Relaxed surfaces of ZrRuP (P-62m)

Miller indices refer to the conventional cell with roughly a = 6.4 Å, c = 3.8 Å. A slab's termination, or an adsorbate's site, needn't be the most stable one. Unless it was free, the lattice is the bulk crystal's, which may come from another functional.

A (11-21) slab with N added as an adsorbate (1 N, 9 P, 9 Ru and 9 Zr atoms), relaxed in RPBE with the first 15 atoms held:
28
Lattice="7.549 0 0 -0.8612 7.4997 0 0 0 21.225" pbc="T T F"
P 5.851 3.729 6.203
P 3.037 6.238 6.203
Zr 4.528 1.411 6.535
Zr 0.885 4.66 6.535
Zr 5.706 6.399 7.013
Ru 7.308 1.854 7.092
Ru 1.009 7.472 7.092
P 2.096 2.35 7.288
Ru 3.723 4.174 7.61
P 5.717 0.767 8.729
P 0.11 5.767 8.729
Zr 6.214 3.451 8.939
Zr 2.72 6.567 8.939
Ru 3.599 1.966 9.335
Ru 1.543 3.8 9.335
Zr 0.812 0.891 9.561
Ru 5.454 6.133 9.806
P 3.781 4.306 9.995
Zr 5.442 1.115 11.317
P -0.009 2.843 11.305
P 2.858 0.381 11.383
Zr 0.562 5.501 11.492
Ru 5.441 3.976 11.576
Ru 3.418 5.909 11.697
Zr 2.546 3.05 12.101
Ru 0.546 0.642 12.162
P 5.666 6.323 12.267
N 2.028 4.855 12.795

A (11-21) slab with N added as an adsorbate (1 N, 9 P, 9 Ru and 9 Zr atoms), relaxed in RPBE with the first 14 atoms held:
28
Lattice="7.549 0 0 -0.8612 7.4997 0 0 0 21.225" pbc="T T F"
P 5.51 6.179 6.24
Ru 0.41 0.46 6.618
Zr 2.57 2.882 6.813
Ru 5.371 3.929 7.083
Ru 3.291 5.784 7.083
P 2.795 0.285 7.234
P -0.036 2.81 7.234
Zr 5.377 1.065 7.36
Zr 0.444 5.463 7.36
Ru 5.541 6.214 8.729
P 3.884 4.356 8.756
Zr 0.777 0.872 9.175
Ru 3.599 1.966 9.39
Ru 1.543 3.8 9.39
Zr 6.255 3.48 9.718
Zr 2.739 6.62 9.741
P 0.141 5.779 9.92
P 5.772 0.797 9.951
Ru 3.752 4.214 11.095
P 2.109 2.508 11.397
Ru -0.197 1.997 11.585
Ru 2.016 0.205 11.655
Zr 5.841 6.488 11.796
Zr 4.557 1.486 12.132
Zr 0.88 4.868 12.301
P 3.18 6.291 12.44
P 5.854 3.769 12.463
N 0.003 6.593 12.917

A (11-21) slab (9 P, 9 Ru and 9 Zr atoms), relaxed in RPBE with the first 15 atoms held:
27
Lattice="7.549 0 0 -0.8612 7.4997 0 0 0 21.225" pbc="T T F"
P 5.851 3.729 6.203
P 3.037 6.238 6.203
Zr 4.528 1.411 6.535
Zr 0.885 4.66 6.535
Zr 5.706 6.399 7.013
Ru 7.308 1.854 7.092
Ru 1.009 7.472 7.092
P 2.096 2.35 7.288
Ru 3.723 4.174 7.61
P 5.717 0.767 8.729
P 0.11 5.767 8.729
Zr 6.214 3.451 8.939
Zr 2.72 6.567 8.939
Ru 3.599 1.966 9.335
Ru 1.543 3.8 9.335
Zr 0.805 0.903 9.564
P 3.819 4.282 9.929
Ru 5.502 6.17 9.882
Zr 5.389 1.053 11.351
Zr 0.431 5.474 11.351
P 2.807 0.277 11.497
P -0.045 2.82 11.497
Ru 5.346 3.916 11.589
Ru 3.28 5.758 11.589
Zr 2.548 2.858 11.937
Ru 0.436 0.488 12.109
P 5.511 6.18 12.404
